Relaxed structures from a DFT study of an O dangling bond (backed by one Si) near the interface of SiO2 on the polar faces of 4H-SiC

They can include metastable forms and reference structures, such as a clean host or a free molecule. Learned potentials proposed many of the starting structures, and made any amorphous part.

A reaction's end (C91H10O63Si120), relaxed in r2SCAN:
284
Lattice="11.0972 0 0 -0.4268 11.089 0 -0.8096 0.6209 25.9901" pbc="T T T"
C 4.059 4.631 0.507
C 4.925 1.632 0.644
C 3.166 7.622 0.62
C 7.955 1.038 0.729
C 0.968 5.298 0.719
C 6.154 6.861 0.695
C 8.273 9.023 0.697
C 10.845 0.11 0.753
C 1.882 2.38 0.752
C 10.009 3.048 0.775
C 7.028 3.887 0.771
C 9.179 6.063 0.807
C 0.179 8.286 0.794
C 5.297 9.813 0.778
C 2.312 10.557 0.75
Si 3.62 2.895 1.233
Si 2.75 5.85 1.165
Si 6.591 2.172 1.342
Si 5.736 5.127 1.292
Si 7.85 7.318 1.347
Si 4.873 8.082 1.327
Si 1.891 8.815 1.335
Si 7.028 10.318 1.264
Si 1.454 0.659 1.371
Si 0.601 3.576 1.376
Si 8.733 4.314 1.383
Si -0.229 6.582 1.427
Si 9.979 9.497 1.37
Si 4.027 11.039 1.357
Si 9.628 1.362 1.487
C 2.747 5.841 3.119
C 6.59 2.149 3.228
C 3.616 2.896 3.158
C 5.725 5.109 3.19
C 7.872 7.316 3.228
C 4.874 8.069 3.211
C 1.901 8.803 3.224
C 7.03 10.309 3.184
C 4.03 11.034 3.235
C 1.464 0.666 3.252
C 9.598 1.386 3.321
C 0.615 3.607 3.254
C 8.732 4.354 3.255
C -0.225 6.57 3.28
C 9.997 9.519 3.251
Si 5.306 3.385 3.838
Si 2.337 4.124 3.816
Si 7.435 5.592 3.85
Si 4.445 6.339 3.819
Si 1.493 7.07 3.845
Si 6.588 8.569 3.831
Si 6.167 0.427 3.855
Si 3.18 1.176 3.852
Si 0.206 1.894 3.914
Si 8.295 2.63 3.884
Si 10.442 4.842 3.885
Si 9.579 7.802 3.882
Si 3.603 9.304 3.859
Si 0.615 10.024 3.874
Si 8.723 10.749 3.891
C 6.167 0.416 5.747
C 5.31 3.38 5.738
C 2.34 4.125 5.728
C 7.439 5.595 5.741
C 4.451 6.342 5.723
C 1.491 7.073 5.741
C 6.587 8.565 5.73
C 3.181 1.172 5.754
C 0.198 1.897 5.788
C 8.294 2.631 5.764
C 10.44 4.849 5.764
C 9.582 7.807 5.764
C 3.604 9.303 5.754
C 0.619 10.029 5.768
C 8.722 10.754 5.772
Si 1.479 0.668 6.4
Si 9.576 1.395 6.383
Si 6.583 2.137 6.374
Si 3.61 2.892 6.383
Si 0.637 3.628 6.378
Si 8.725 4.36 6.369
Si 5.727 5.11 6.357
Si 2.76 5.844 6.378
Si -0.219 6.578 6.368
Si 7.862 7.327 6.359
Si 4.882 8.066 6.367
Si 1.905 8.798 6.386
Si 10.008 9.531 6.395
Si 7.013 10.277 6.391
Si 4.034 11.026 6.386
C 8.729 4.359 8.246
C 5.724 5.113 8.24
C -0.214 6.584 8.244
C 7.86 7.335 8.234
C 1.477 0.672 8.29
C 9.575 1.393 8.255
C 6.579 2.129 8.256
C 3.611 2.888 8.282
C 0.643 3.631 8.256
C 2.757 5.844 8.277
C 4.884 8.066 8.262
C 1.905 8.799 8.277
C 10.01 9.538 8.279
C 7.013 10.282 8.283
C 4.033 11.023 8.283
Si 6.99 3.86 8.836
Si 9.161 6.117 8.826
Si 7.873 0.92 8.915
Si 4.88 1.654 8.938
Si 1.908 2.404 8.926
Si 10.039 3.109 8.851
Si 4.031 4.61 8.917
Si 1.051 5.349 8.911
Si 6.162 6.834 8.887
Si 3.186 7.568 8.917
Si 0.196 8.304 8.902
Si 8.295 9.049 8.902
Si 5.307 9.787 8.921
Si 2.33 10.525 8.916
Si -0.666 11.269 8.909
C 10.051 3.099 10.712
C 6.983 3.852 10.686
C 9.16 6.124 10.674
C 7.877 0.926 10.825
C 1.905 2.413 10.834
C 4.034 4.612 10.824
C 1.05 5.348 10.822
C 6.164 6.833 10.784
C 3.191 7.571 10.824
C 0.192 8.3 10.793
C 8.295 9.05 10.797
C 5.309 9.788 10.826
C 2.327 10.527 10.804
C -0.669 11.278 10.801
C 4.878 1.654 10.866
Si 8.731 4.358 11.102
Si 1.472 0.678 11.415
Si 5.767 5.095 11.389
Si -0.26 6.565 11.402
Si 7.88 7.304 11.39
Si 1.895 8.803 11.426
Si 10.012 9.548 11.403
Si 7.02 10.283 11.443
Si 9.586 1.43 11.458
Si 6.604 2.167 11.451
Si 3.599 2.903 11.505
Si 0.602 3.628 11.465
Si 2.763 5.848 11.461
Si 4.9 8.064 11.465
Si 4.021 11.002 11.483
C 8.736 4.344 12.825
C 1.478 0.68 13.269
C 5.809 5.083 13.267
C -0.288 6.539 13.304
C 7.897 7.276 13.285
C 1.876 8.801 13.304
C 10.015 9.563 13.273
C 7.021 10.284 13.332
C 9.583 1.46 13.435
C 6.618 2.18 13.382
C 0.564 3.637 13.423
C 2.783 5.864 13.37
C 4.918 8.059 13.408
C 4.021 10.986 13.407
C 3.583 2.921 13.472
Si 7.625 5.443 13.793
Si 8.35 2.886 13.886
Si 10.184 4.8 13.862
Si 4.557 6.303 13.929
Si 1.418 7.076 13.906
Si 9.593 7.819 13.852
Si 0.615 10.052 13.9
Si 8.73 10.785 13.94
Si 6.172 0.432 13.967
Si 3.161 1.147 13.979
Si 0.228 1.881 14.001
Si 5.349 3.415 13.966
Si 6.661 8.531 13.968
Si 3.558 9.223 14.034
Si 2.253 4.198 14.055
C 8.675 4.424 15.142
H 1.254 7.145 15.353
O 9.536 7.944 15.485
O 0.659 10.222 15.549
O 6.075 0.441 15.586
O 2.959 1.013 15.613
O 0.45 1.683 15.64
O 5.532 3.628 15.6
O 4.819 6.171 15.559
O 6.986 8.564 15.604
O 8.73 10.519 15.572
O 2.053 4.48 15.681
O 3.343 8.958 15.656
Si 8.486 9.008 16.134
Si 1.507 0.567 16.229
H 8.639 4.463 16.226
Si 5.225 4.923 16.524
H -0.209 3.647 16.706
H -0.444 4.284 16.996
Si 6.277 0.735 17.145
Si 2.449 5.15 17.11
O 2.464 6.764 17.089
Si 3.093 8.261 17.11
O 7.565 1.703 17.302
O 3.928 4.589 17.431
O 6.317 5.281 17.66
O 8.76 8.949 17.703
O 1.635 0.44 17.842
O 4.969 1.485 17.759
O 4.55 8.181 17.796
O 6.102 10.389 17.866
O 10.043 1.477 18.11
O 2.099 9.123 18.058
O 1.586 4.637 18.381
Si 8.609 2.12 18.456
H -0.285 1.821 18.576
O 8.712 3.741 18.574
Si 5.595 9.058 18.643
O 8.966 6.459 18.687
Si 8.403 7.967 18.93
Si 1.488 10.336 18.939
O 6.791 8.049 19.05
Si 4.605 2.224 19.158
O 3.034 2.605 19.283
Si 5.903 5.058 19.256
O 5.517 3.503 19.443
Si 8.708 5.072 19.501
Si 1.947 3.722 19.673
H 4.848 5.956 19.712
O 0.074 10.034 19.656
O 8.03 1.464 19.829
O 4.873 9.556 19.987
O 0.555 3.006 20.155
O 7.24 5.26 20.154
O 2.522 10.676 20.162
O 4.989 1.165 20.306
O 9.073 8.557 20.263
O 9.821 4.866 20.65
Si 4.073 10.765 20.674
Si 10.09 9.684 20.807
O 2.474 4.633 20.928
Si 8.637 1.153 21.289
Si -0.497 3.591 21.28
O 9.219 10.968 21.276
O 9.553 2.445 21.683
O 1.05 6.684 21.757
O -0.23 9.025 22.069
Si 1.658 5.242 22.198
O 4.523 10.663 22.229
O 7.358 0.933 22.27
O 0.427 4.189 22.488
Si 0.192 7.635 22.753
Si 5.613 11.516 23.091
O 9.963 6.793 23.196
O 2.516 5.518 23.538
O 5.206 1.564 23.844
O 1.139 7.919 24.041
O 8.832 4.457 24.089
O 4.098 3.7 24.22
O 9.758 2.03 24.303
O 5.076 5.987 24.311
O 3.934 8.181 24.263
O 6.676 8.24 24.273
O 2.384 10.117 24.328
O 8.697 10.376 24.324
O 6.141 10.64 24.328
O -0.009 11.232 24.325
O 2.607 1.586 24.364
Si 9.585 5.876 24.466
Si 3.677 5.175 24.619
Si 4.06 2.205 24.754
Si 5.318 7.511 24.817
Si 2.439 8.561 24.761
Si 7.311 9.664 24.837
Si 1.491 11.317 24.899
Si 9.625 11.624 24.88
Si 8.794 3.12 25.038
O 7.442 2.137 25.319
O -0.097 5.664 25.278
O 8.543 6.761 25.347
H 0.993 3.013 25.647
H 6.25 4.496 25.666
H -0.65 8.861 25.688
H 4.453 10.444 25.677

A reaction's end (C91H10O63Si120), relaxed in r2SCAN:
284
Lattice="11.0972 0 0 -0.4268 11.089 0 -0.8096 0.6209 25.9901" pbc="T T T"
C 4.061 4.632 0.507
C 4.929 1.632 0.641
C 3.169 7.623 0.621
C 7.958 1.039 0.728
C 0.97 5.299 0.72
C 6.156 6.861 0.695
C 8.274 9.024 0.695
C 2.315 10.558 0.749
C 10.848 0.109 0.754
C 1.884 2.38 0.751
C 10.011 3.049 0.776
C 7.031 3.887 0.771
C 9.181 6.064 0.806
C 0.181 8.286 0.794
C 5.301 9.813 0.776
Si 3.624 2.895 1.23
Si 2.752 5.851 1.164
Si 6.593 2.172 1.341
Si 5.738 5.128 1.291
Si 7.852 7.319 1.345
Si 4.875 8.083 1.326
Si 1.893 8.816 1.334
Si 7.031 10.318 1.262
Si 1.457 0.659 1.37
Si 0.603 3.576 1.375
Si 8.736 4.315 1.382
Si -0.227 6.583 1.427
Si 9.981 9.497 1.369
Si 4.031 11.04 1.354
Si 9.631 1.362 1.486
C 2.748 5.841 3.119
C 6.591 2.149 3.228
C 3.617 2.896 3.157
C 5.727 5.109 3.19
C 7.873 7.317 3.228
C 4.875 8.07 3.21
C 1.902 8.803 3.224
C 7.031 10.309 3.184
C 4.032 11.034 3.234
C 1.466 0.666 3.252
C 9.599 1.386 3.321
C 0.616 3.607 3.254
C 8.733 4.354 3.255
C -0.224 6.57 3.281
C 9.998 9.519 3.251
Si 3.181 1.176 3.85
Si 5.307 3.384 3.836
Si 2.338 4.124 3.815
Si 7.436 5.592 3.849
Si 4.446 6.339 3.817
Si 1.494 7.07 3.844
Si 6.589 8.569 3.83
Si 6.168 0.427 3.853
Si 0.207 1.893 3.913
Si 8.296 2.63 3.883
Si 10.443 4.842 3.885
Si 9.579 7.802 3.881
Si 3.604 9.305 3.858
Si 0.616 10.024 3.873
Si 8.723 10.749 3.891
C 6.167 0.415 5.747
C 5.309 3.379 5.738
C 2.34 4.124 5.728
C 7.439 5.594 5.741
C 4.45 6.342 5.723
C 1.49 7.072 5.741
C 6.587 8.564 5.73
C 3.18 1.171 5.754
C 0.198 1.896 5.788
C 8.294 2.63 5.764
C 10.44 4.848 5.764
C 9.582 7.806 5.765
C 3.604 9.302 5.753
C 0.618 10.029 5.768
C 8.721 10.754 5.772
Si 1.478 0.668 6.399
Si 9.576 1.394 6.382
Si 6.582 2.136 6.373
Si 3.609 2.892 6.382
Si 0.637 3.628 6.377
Si 8.725 4.36 6.369
Si 5.726 5.11 6.356
Si 2.759 5.843 6.378
Si -0.219 6.577 6.368
Si 7.862 7.326 6.359
Si 4.881 8.066 6.366
Si 1.904 8.797 6.385
Si 10.008 9.531 6.395
Si 7.012 10.277 6.39
Si 4.033 11.025 6.385
C 8.728 4.358 8.247
C 5.722 5.113 8.24
C -0.216 6.583 8.245
C 7.859 7.334 8.235
C 1.475 0.672 8.29
C 9.574 1.393 8.255
C 6.578 2.128 8.256
C 3.609 2.887 8.282
C 0.641 3.629 8.257
C 2.755 5.843 8.277
C 4.882 8.065 8.262
C 1.903 8.798 8.277
C 10.008 9.537 8.28
C 7.011 10.281 8.283
C 4.031 11.022 8.283
Si 6.989 3.859 8.835
Si 9.159 6.116 8.826
Si 7.871 0.919 8.914
Si 4.878 1.653 8.936
Si 1.905 2.403 8.925
Si 10.037 3.108 8.851
Si 4.029 4.61 8.916
Si 1.049 5.348 8.912
Si 6.16 6.833 8.887
Si 3.184 7.567 8.916
Si 0.194 8.302 8.902
Si 8.293 9.048 8.902
Si 5.305 9.785 8.92
Si 2.328 10.524 8.915
Si -0.668 11.268 8.909
C 10.048 3.097 10.714
C 6.979 3.85 10.686
C 9.157 6.123 10.675
C 7.874 0.925 10.825
C 1.902 2.412 10.835
C 4.031 4.611 10.823
C 1.047 5.345 10.825
C 6.161 6.832 10.784
C 3.188 7.569 10.824
C 0.189 8.298 10.794
C 8.291 9.048 10.798
C 5.305 9.786 10.825
C 2.322 10.526 10.805
C -0.673 11.277 10.802
C 4.875 1.653 10.865
Si 8.728 4.357 11.103
Si 1.467 0.677 11.415
Si 5.764 5.094 11.388
Si -0.263 6.564 11.403
Si 7.876 7.303 11.391
Si 1.892 8.801 11.424
Si 10.009 9.545 11.402
Si 7.016 10.282 11.444
Si 9.582 1.428 11.457
Si 6.6 2.166 11.45
Si 3.596 2.903 11.503
Si 0.599 3.625 11.468
Si 2.76 5.846 11.461
Si 4.897 8.062 11.466
Si 4.017 11.001 11.48
C 8.732 4.342 12.825
C 1.471 0.678 13.273
C 5.804 5.082 13.266
C -0.293 6.537 13.306
C 7.892 7.275 13.288
C 1.874 8.797 13.301
C 10.01 9.561 13.274
C 7.016 10.283 13.334
C 9.577 1.457 13.439
C 6.612 2.178 13.382
C 0.559 3.631 13.433
C 2.778 5.861 13.371
C 4.914 8.058 13.409
C 4.015 10.983 13.403
C 3.579 2.922 13.467
Si 7.619 5.442 13.793
Si 8.341 2.885 13.885
Si 10.178 4.799 13.864
Si 4.552 6.302 13.929
Si 1.414 7.074 13.907
Si 9.588 7.817 13.856
Si 0.613 10.045 13.896
Si 8.723 10.781 13.94
Si 6.164 0.431 13.968
Si 3.159 1.149 13.968
Si 0.219 1.873 14.004
Si 5.343 3.414 13.965
Si 6.656 8.53 13.971
Si 3.553 9.22 14.036
Si 2.25 4.197 14.06
C 8.667 4.422 15.143
H 1.251 7.146 15.355
O 9.531 7.948 15.487
O 0.673 10.207 15.544
O 6.054 0.439 15.586
O 2.957 1.028 15.601
O 5.52 3.625 15.597
O 4.813 6.168 15.558
O 6.983 8.569 15.606
O 8.73 10.523 15.574
O 0.423 1.647 15.665
O 2.041 4.475 15.686
O 3.333 8.959 15.656
Si 8.482 9.011 16.141
Si 1.533 0.541 16.231
H 8.627 4.467 16.226
Si 5.215 4.919 16.523
H -0.126 3.858 16.591
Si 6.22 0.748 17.148
H 10.387 1.728 17.138
H -0.516 4.209 17.109
Si 2.44 5.145 17.12
O 2.466 6.76 17.087
Si 3.093 8.258 17.115
O 7.442 1.79 17.32
O 3.919 4.579 17.427
O 6.306 5.284 17.656
O 8.758 8.955 17.707
O 4.882 1.448 17.755
O 4.556 8.185 17.784
O 1.228 11.508 17.833
O 6.091 10.408 17.868
O 9.995 1.504 17.993
O 2.103 9.111 18.073
Si 8.586 2.142 18.407
O 1.578 4.637 18.389
O 8.701 3.763 18.558
Si 5.589 9.069 18.64
O 8.953 6.473 18.705
Si 8.397 7.982 18.942
Si 1.487 10.33 18.946
O 6.786 8.066 19.053
Si 4.572 2.215 19.155
Si 5.888 5.042 19.248
O 3.011 2.604 19.302
O 5.512 3.481 19.41
Si 8.693 5.079 19.508
Si 1.919 3.718 19.689
H 4.826 5.931 19.707
O 0.072 10.019 19.651
O 8.126 1.435 19.79
O 4.857 9.554 19.983
O 0.543 3.025 20.196
O 7.218 5.251 20.152
O 2.514 10.677 20.173
O 4.988 1.163 20.302
O 9.06 8.581 20.275
O 9.797 4.876 20.662
Si 4.067 10.766 20.676
Si -1 9.692 20.815
O 2.468 4.637 20.935
Si 8.665 1.16 21.283
Si -0.511 3.607 21.297
O 9.252 10.982 21.309
O 9.531 2.47 21.712
O 1.056 6.693 21.76
O -0.222 9.028 22.073
O 7.357 0.932 22.23
Si 1.653 5.247 22.203
O 4.526 10.663 22.228
O 0.407 4.218 22.509
Si 0.195 7.638 22.756
Si 5.623 11.523 23.075
O 9.963 6.8 23.198
O 2.516 5.523 23.543
O 5.217 1.571 23.831
O 1.138 7.92 24.049
O 8.83 4.461 24.092
O 4.101 3.701 24.219
O 9.763 2.032 24.309
O 5.08 5.988 24.312
O 3.935 8.181 24.264
O 6.676 8.245 24.273
O 2.387 10.116 24.328
O 8.706 10.374 24.326
O 6.156 10.652 24.315
O -0.003 11.236 24.325
O 2.617 1.583 24.36
Si 9.588 5.878 24.465
Si 3.679 5.176 24.618
Si 4.07 2.205 24.747
Si 5.32 7.512 24.817
Si 2.441 8.56 24.762
Si 7.315 9.668 24.833
Si 1.497 11.318 24.897
Si 9.63 11.625 24.88
Si 8.796 3.122 25.038
O 7.443 2.141 25.319
O -0.097 5.664 25.279
O 8.545 6.764 25.348
H 0.994 3.013 25.646
H 6.252 4.497 25.666
H -0.648 8.861 25.689
H 4.457 10.444 25.674

A reaction's end (C91H10O63Si120), relaxed in r2SCAN:
284
Lattice="11.0972 0 0 -0.4268 11.089 0 -0.8096 0.6209 25.9901" pbc="T T T"
C 4.076 4.623 0.499
C 4.951 1.622 0.634
C 3.186 7.611 0.623
C 7.977 1.027 0.73
C 1.902 2.368 0.749
C 0.985 5.288 0.722
C 6.173 6.85 0.693
C 8.289 9.017 0.688
C 2.335 10.547 0.747
C 10.867 0.098 0.755
C 10.028 3.039 0.78
C 7.048 3.877 0.77
C 9.197 6.054 0.809
C 0.198 8.276 0.794
C 5.321 9.802 0.769
Si 3.642 2.885 1.222
Si 2.768 5.839 1.164
Si 6.612 2.162 1.34
Si 5.753 5.117 1.286
Si 7.868 7.31 1.342
Si 4.893 8.072 1.324
Si 1.91 8.805 1.334
Si 7.049 10.308 1.262
Si 4.051 11.03 1.35
Si 1.476 0.647 1.369
Si 0.621 3.565 1.376
Si 8.752 4.305 1.384
Si -0.211 6.572 1.428
Si 9.997 9.486 1.367
Si 9.649 1.351 1.488
C 2.763 5.829 3.119
C 6.608 2.138 3.228
C 3.634 2.884 3.153
C 5.742 5.098 3.188
C 7.888 7.307 3.226
C 4.891 8.059 3.209
C 1.918 8.792 3.223
C 10.012 9.507 3.25
C 7.047 10.298 3.183
C 4.049 11.023 3.231
C 1.482 0.655 3.251
C 9.615 1.374 3.323
C 0.632 3.595 3.255
C 8.748 4.343 3.257
C -0.209 6.558 3.281
Si 3.198 1.165 3.848
Si 5.322 3.373 3.835
Si 2.354 4.111 3.814
Si 7.451 5.581 3.847
Si 4.461 6.328 3.816
Si 1.51 7.059 3.844
Si 6.604 8.558 3.829
Si 6.184 0.416 3.853
Si 0.224 1.881 3.913
Si 8.311 2.619 3.884
Si 10.458 4.83 3.885
Si 9.594 7.791 3.881
Si 3.619 9.294 3.856
Si 0.631 10.013 3.872
Si 8.739 10.737 3.891
C 6.181 0.404 5.747
C 5.324 3.367 5.737
C 2.354 4.111 5.728
C 7.453 5.582 5.74
C 4.465 6.33 5.722
C 1.505 7.06 5.741
C 6.601 8.552 5.73
C 3.195 1.159 5.753
C 0.212 1.883 5.789
C 8.308 2.618 5.765
C 10.454 4.835 5.764
C 9.596 7.794 5.764
C 3.619 9.291 5.753
C 0.632 10.016 5.768
C 8.735 10.741 5.773
Si 1.493 0.655 6.399
Si 9.59 1.382 6.383
Si 6.596 2.124 6.374
Si 3.624 2.879 6.382
Si 0.651 3.614 6.378
Si 8.738 4.347 6.369
Si 5.74 5.097 6.356
Si 2.774 5.83 6.377
Si -0.205 6.565 6.367
Si 7.876 7.314 6.359
Si 4.895 8.054 6.366
Si 1.918 8.785 6.384
Si 10.021 9.518 6.394
Si 7.026 10.265 6.391
Si 4.048 11.013 6.385
C 8.74 4.345 8.247
C 5.736 5.099 8.241
C -0.203 6.57 8.244
C 7.871 7.321 8.235
C 1.489 0.658 8.29
C 9.586 1.379 8.257
C 6.59 2.116 8.259
C 3.623 2.874 8.283
C 0.654 3.615 8.257
C 2.769 5.829 8.276
C 4.895 8.053 8.262
C 1.916 8.785 8.275
C 10.02 9.524 8.279
C 7.023 10.269 8.284
C 4.044 11.01 8.284
Si 7.001 3.847 8.839
Si 9.171 6.102 8.827
Si 7.882 0.907 8.916
Si 4.892 1.641 8.94
Si 1.92 2.389 8.926
Si 10.048 3.094 8.852
Si 4.043 4.596 8.918
Si 1.062 5.334 8.909
Si 6.172 6.819 8.886
Si 3.197 7.554 8.913
Si 0.207 8.289 8.9
Si 8.305 9.035 8.902
Si 5.317 9.773 8.92
Si 2.341 10.511 8.915
Si -0.655 11.254 8.909
C 10.057 3.082 10.715
C 6.991 3.838 10.692
C 9.169 6.106 10.676
C 7.883 0.912 10.829
C 1.917 2.397 10.836
C 4.045 4.597 10.828
C 1.058 5.33 10.82
C 6.171 6.818 10.784
C 3.198 7.555 10.819
C 0.2 8.284 10.791
C 8.302 9.035 10.798
C 5.315 9.773 10.826
C 2.336 10.512 10.804
C -0.66 11.263 10.802
C 4.887 1.641 10.873
Si 8.739 4.342 11.111
Si 1.481 0.662 11.415
Si 5.777 5.082 11.397
Si -0.25 6.548 11.399
Si 7.887 7.287 11.388
Si 1.903 8.787 11.42
Si 10.02 9.531 11.4
Si 7.025 10.269 11.445
Si 9.592 1.412 11.458
Si 6.612 2.155 11.46
Si 3.609 2.891 11.513
Si 0.61 3.609 11.461
Si 2.769 5.831 11.458
Si 4.905 8.048 11.461
Si 4.029 10.988 11.485
C 8.744 4.326 12.835
C 1.485 0.661 13.273
C 5.819 5.073 13.279
C -0.278 6.519 13.301
C 7.904 7.259 13.281
C 1.884 8.784 13.294
C 10.021 9.544 13.272
C 7.021 10.268 13.337
C 9.586 1.435 13.439
C 6.625 2.17 13.397
C 0.568 3.61 13.415
C 2.785 5.846 13.365
C 4.918 8.042 13.401
C 4.026 10.972 13.411
C 3.59 2.912 13.488
Si 7.642 5.428 13.808
Si 9.6 7.797 13.845
Si 8.362 2.869 13.897
Si 10.201 4.78 13.863
Si 4.553 6.289 13.929
Si 1.425 7.062 13.903
Si 0.623 10.028 13.892
Si 8.731 10.758 13.942
Si 6.173 0.422 13.981
Si 3.168 1.134 13.982
Si 0.228 1.855 13.991
Si 5.359 3.41 13.989
Si 6.657 8.51 13.956
Si 3.561 9.206 14.032
Si 2.244 4.187 14.056
C 8.727 4.403 15.161
H 1.264 7.144 15.349
O 9.531 7.911 15.478
O 0.677 10.182 15.542
O 6.056 0.45 15.599
O 2.955 1.005 15.617
O 0.42 1.616 15.648
O 5.55 3.648 15.621
O 4.777 6.164 15.561
O 6.966 8.532 15.591
O 3.332 8.938 15.649
O 8.727 10.477 15.575
O 1.962 4.491 15.667
Si 8.465 8.957 16.122
Si 1.524 0.518 16.232
H 8.716 4.448 16.248
Si 5.176 4.929 16.547
H 10.393 1.953 16.956
Si 2.384 5.134 17.105
O 2.456 6.753 17.107
Si 3.099 8.246 17.111
Si 6.255 0.784 17.156
O 7.547 1.747 17.28
O 3.855 4.536 17.394
O 6.204 5.359 17.713
O 8.709 8.88 17.686
O 4.955 1.558 17.76
O 10.104 2.357 17.785
O 4.566 8.192 17.771
O 1.174 11.488 17.839
O 6.075 10.44 17.887
O 2.135 9.124 18.075
H 9.272 10.81 18.124
O 1.492 4.61 18.346
H 9.768 11.316 18.319
Si 8.61 2.323 18.355
Si 5.56 9.101 18.647
O 8.361 3.883 18.678
O 8.904 6.507 18.808
Si 8.35 8.011 18.99
Si 1.497 10.323 18.955
O 6.746 8.116 19.111
Si 4.551 2.28 19.163
O 2.966 2.605 19.277
Si 5.786 5.143 19.311
O 5.423 3.578 19.496
Si 8.549 5.157 19.633
O 8.328 1.456 19.707
Si 1.859 3.716 19.66
H 4.686 6.015 19.712
O 0.122 9.947 19.696
O 4.8 9.586 19.969
O 0.488 3.049 20.214
O 2.5 10.737 20.174
O 4.979 1.208 20.29
O 7.076 5.428 20.263
O 9.018 8.664 20.292
O 9.696 4.882 20.728
Si 4.052 10.815 20.672
Si -0.983 9.703 20.848
O 2.432 4.647 20.89
Si 8.714 1.182 21.249
Si -0.549 3.638 21.327
O 9.328 11.029 21.334
O 9.511 2.496 21.768
O 1.061 6.71 21.754
O 7.363 0.922 22.135
O -0.241 9.023 22.114
Si 1.657 5.257 22.182
O 4.522 10.699 22.217
O 0.4 4.25 22.514
Si 0.2 7.631 22.772
Si 5.653 11.538 23.039
O 9.971 6.784 23.203
O 2.544 5.52 23.51
O 5.268 1.591 23.819
O 8.842 4.448 24.097
O 1.149 7.898 24.062
O 4.106 3.693 24.213
O 2.659 1.558 24.35
O 9.789 2.025 24.32
O 5.099 5.976 24.308
O 3.948 8.164 24.264
O 6.688 8.243 24.272
O 2.4 10.095 24.325
O 8.734 10.364 24.327
O 6.196 10.658 24.268
O 0.022 11.234 24.325
Si 9.6 5.863 24.471
Si 3.692 5.171 24.603
Si 4.104 2.196 24.737
Si 5.337 7.501 24.815
Si 2.455 8.543 24.765
Si 7.333 9.667 24.822
Si 1.522 11.305 24.894
Si 9.654 11.616 24.881
Si 8.815 3.111 25.044
O 7.466 2.127 25.322
O -0.083 5.65 25.283
O 8.557 6.751 25.35
H 1.008 3.001 25.644
H 6.271 4.486 25.665
H -0.632 8.849 25.689
H 4.481 10.433 25.666
